Relaxed structures: Pm-3m NbIr3(111) on C2/m TaSb2(10-1)

4 cells of NbIr3(111) on 3 of TaSb2(10-1), with [1-21] along [101]; the film is strained by +0.2% and −1.6% in the plane and +0.5% along its normal. The learned potential PET-MAD placed the film on the substrate, for up to three pairs of terminations. DFT then relaxed up to 6 Å on each side of the interface, with the rest of the substrate held and the rest of the film rigid, and the same atoms of each slab alone.

The interface (72 Ir, 24 Nb, 36 Sb and 18 Ta atoms), relaxed in r2SCAN+rVV10:
150
Lattice="0 9.3698 0 -11.0156 0 0 0 0 38.4" pbc="T T F"
Sb -9.179 2.496 7.174
Sb -5.508 2.496 7.174
Sb -1.836 2.496 7.174
Sb -9.177 6.29 7.671
Sb -5.505 6.29 7.671
Sb -1.834 6.29 7.671
Ta -7.346 4.343 8.602
Ta -3.674 4.343 8.602
Ta -0.002 4.343 8.602
Ta -7.343 1.392 9.154
Ta -3.672 1.392 9.154
Ta 0 1.392 9.154
Sb -9.175 8.525 9.452
Sb -5.503 8.525 9.452
Sb -1.832 8.525 9.452
Sb -9.18 3.136 10.473
Sb -5.509 3.136 10.473
Sb -1.837 3.136 10.473
Sb -7.345 5.812 11.041
Sb -3.673 5.812 11.041
Sb -0.001 5.812 11.041
Sb -11.014 0.313 11.772
Sb -7.343 0.313 11.772
Sb -3.671 0.313 11.772
Ta -9.18 7.598 12.361
Ta -5.508 7.598 12.361
Ta -1.836 7.598 12.361
Ta -9.18 4.611 12.996
Ta -5.505 4.611 13.023
Ta -1.84 4.611 13.023
Sb -7.344 2.519 13.505
Sb -3.673 2.494 13.533
Sb 0 2.519 13.504
Sb -10.999 6.429 14.34
Sb -7.362 6.429 14.34
Sb -3.672 6.421 14.317
Sb -5.519 8.994 14.919
Sb -1.825 8.995 14.919
Sb -9.18 9.059 14.903
Sb -9.18 3.66 15.777
Sb -5.48 3.665 15.812
Sb -1.865 3.663 15.811
Ta -7.301 1.511 16.095
Ta -3.673 1.471 16.132
Ta -0.042 1.512 16.094
Ta -3.669 7.849 16.925
Ta -10.867 7.941 17.002
Ta -7.496 7.939 17.002
Sb -5.596 5.913 17.588
Sb -1.746 5.91 17.59
Sb -9.18 0.855 17.935
Sb -9.181 5.729 17.882
Sb -5.522 0.468 17.97
Sb -1.822 0.474 17.97
Ir -10.605 6.423 20.019
Ir -7.764 6.423 20.021
Ir -10.566 1.744 20.07
Ir -7.803 1.744 20.072
Nb -6.429 4.034 20.095
Nb -0.924 4.034 20.095
Ir -9.184 4.072 20.056
Ir -5.039 6.402 20.088
Ir -2.316 6.403 20.086
Ir -6.453 8.711 20.124
Nb -3.677 8.726 20.13
Ir -0.9 8.711 20.124
Ir -5.038 1.742 20.153
Ir -2.316 1.742 20.153
Ir -3.677 4.056 20.165
Nb -9.185 8.653 20.154
Nb -0.92 0.941 22.25
Nb -9.185 5.622 22.204
Ir -9.185 0.936 22.297
Nb -6.433 0.941 22.25
Ir -3.677 0.939 22.349
Ir -10.562 3.297 22.293
Ir -7.807 3.298 22.293
Ir -5.073 3.296 22.331
Ir -2.281 3.296 22.331
Ir -6.43 5.613 22.289
Nb -3.677 5.621 22.258
Ir -0.924 5.613 22.288
Ir -10.562 7.963 22.325
Ir -7.808 7.963 22.325
Ir -5.04 7.971 22.316
Ir -2.313 7.97 22.316
Ir -10.557 4.859 24.544
Ir -7.812 4.86 24.544
Ir -10.559 0.17 24.555
Ir -7.81 0.169 24.555
Ir -5.054 0.174 24.565
Ir -2.3 0.173 24.565
Nb -9.185 2.514 24.61
Ir -6.434 2.517 24.556
Nb -3.677 2.514 24.617
Ir -0.92 2.517 24.556
Ir -5.06 4.862 24.564
Ir -2.294 4.862 24.564
Ir -9.185 7.194 24.56
Nb -6.429 7.198 24.616
Ir -3.677 7.198 24.568
Nb -0.925 7.198 24.615
Ir -10.562 1.743 26.812
Ir -7.807 1.74 26.812
Ir -5.055 1.743 26.812
Ir -2.299 1.74 26.812
Ir -9.184 4.084 26.812
Nb -6.431 4.085 26.812
Ir -3.677 4.084 26.812
Nb -0.923 4.085 26.812
Ir -10.561 6.425 26.812
Ir -7.809 6.428 26.812
Ir -5.053 6.425 26.812
Ir -2.301 6.428 26.812
Nb -9.185 8.769 26.812
Ir -6.431 8.769 26.812
Nb -3.677 8.769 26.812
Ir -0.923 8.769 26.812
Ir -9.185 0.97 29.07
Nb -6.435 0.971 29.118
Ir -3.677 0.97 29.07
Nb -0.927 0.971 29.118
Ir -10.559 3.309 29.069
Ir -7.813 3.312 29.07
Ir -5.051 3.309 29.069
Ir -2.305 3.312 29.07
Nb -9.189 5.656 29.118
Ir -6.431 5.655 29.07
Nb -3.681 5.656 29.118
Ir -0.923 5.655 29.07
Ir -10.567 7.997 29.07
Ir -7.805 7.994 29.069
Ir -5.059 7.997 29.07
Ir -2.297 7.994 29.069
Ir -6.428 2.515 31.248
Ir -0.92 2.515 31.248
Ir -9.182 7.2 31.248
Ir -3.674 7.2 31.248
Ir -10.593 0.219 31.252
Ir -7.778 0.22 31.25
Ir -5.085 0.219 31.252
Ir -2.27 0.22 31.25
Nb -9.182 2.541 31.275
Nb -3.675 2.541 31.275
Ir -10.532 4.905 31.25
Ir -7.839 4.904 31.252
Ir -5.024 4.905 31.25
Ir -2.331 4.904 31.252
Nb -6.429 7.225 31.275
Nb -0.921 7.225 31.275

The strained slab of Pm-3m NbIr3(111) alone (72 Ir and 24 Nb atoms), relaxed in r2SCAN+rVV10:
96
Lattice="0 9.3698 0 -11.0156 0 0 0 0 25.6" pbc="T T F"
Ir -10.595 1.719 7.222
Ir -7.772 1.719 7.223
Ir -5.088 1.719 7.222
Ir -2.264 1.719 7.223
Ir -9.183 4.102 7.223
Nb -6.43 4.085 7.212
Ir -3.675 4.102 7.223
Nb -0.922 4.085 7.212
Ir -10.526 6.404 7.223
Ir -7.841 6.404 7.222
Ir -5.018 6.404 7.223
Ir -2.334 6.404 7.222
Nb -9.184 8.77 7.212
Ir -6.429 8.787 7.223
Nb -3.676 8.77 7.212
Ir -0.921 8.787 7.223
Nb -6.43 0.958 9.345
Nb -0.922 0.958 9.345
Nb -9.184 5.643 9.345
Nb -3.676 5.643 9.345
Ir -9.184 0.959 9.413
Ir -3.676 0.959 9.413
Ir -10.569 3.31 9.417
Ir -7.798 3.31 9.416
Ir -5.061 3.31 9.417
Ir -2.291 3.31 9.416
Ir -6.43 5.644 9.413
Ir -0.922 5.644 9.413
Ir -10.552 7.995 9.416
Ir -7.815 7.995 9.417
Ir -5.044 7.995 9.416
Ir -2.307 7.995 9.417
Ir -10.557 0.191 11.661
Ir -7.81 0.191 11.661
Ir -5.05 0.191 11.661
Ir -2.302 0.191 11.661
Nb -9.184 2.535 11.693
Ir -6.43 2.534 11.661
Nb -3.676 2.535 11.693
Ir -0.922 2.534 11.661
Ir -10.564 4.876 11.661
Ir -7.804 4.876 11.661
Ir -5.056 4.876 11.661
Ir -2.296 4.876 11.661
Ir -9.184 7.219 11.661
Nb -6.43 7.22 11.693
Ir -3.676 7.219 11.661
Nb -0.922 7.22 11.693
Ir -10.562 1.762 13.913
Ir -7.806 1.759 13.914
Ir -5.054 1.762 13.913
Ir -2.298 1.759 13.914
Ir -9.184 4.103 13.913
Nb -6.43 4.103 13.914
Ir -3.676 4.103 13.913
Nb -0.922 4.103 13.914
Ir -10.56 6.444 13.914
Ir -7.808 6.447 13.913
Ir -5.052 6.444 13.914
Ir -2.3 6.447 13.913
Nb -9.184 8.788 13.914
Ir -6.43 8.788 13.913
Nb -3.676 8.788 13.914
Ir -0.922 8.788 13.913
Ir -9.184 0.989 16.171
Nb -6.434 0.99 16.22
Ir -3.676 0.989 16.171
Nb -0.926 0.99 16.22
Ir -10.558 3.328 16.17
Ir -7.812 3.33 16.172
Ir -5.05 3.328 16.17
Ir -2.304 3.33 16.172
Nb -9.188 5.675 16.22
Ir -6.43 5.674 16.171
Nb -3.68 5.675 16.22
Ir -0.922 5.674 16.171
Ir -10.566 8.015 16.172
Ir -7.804 8.013 16.17
Ir -5.058 8.015 16.172
Ir -2.296 8.013 16.17
Ir -6.427 2.534 18.349
Ir -0.919 2.534 18.349
Ir -9.181 7.219 18.349
Ir -3.673 7.219 18.349
Ir -10.592 0.238 18.354
Ir -7.777 0.239 18.352
Ir -5.084 0.238 18.354
Ir -2.269 0.239 18.352
Nb -9.182 2.559 18.376
Nb -3.674 2.559 18.376
Ir -10.531 4.924 18.352
Ir -7.838 4.923 18.354
Ir -5.023 4.924 18.352
Ir -2.33 4.923 18.354
Nb -6.428 7.244 18.376
Nb -0.92 7.244 18.376
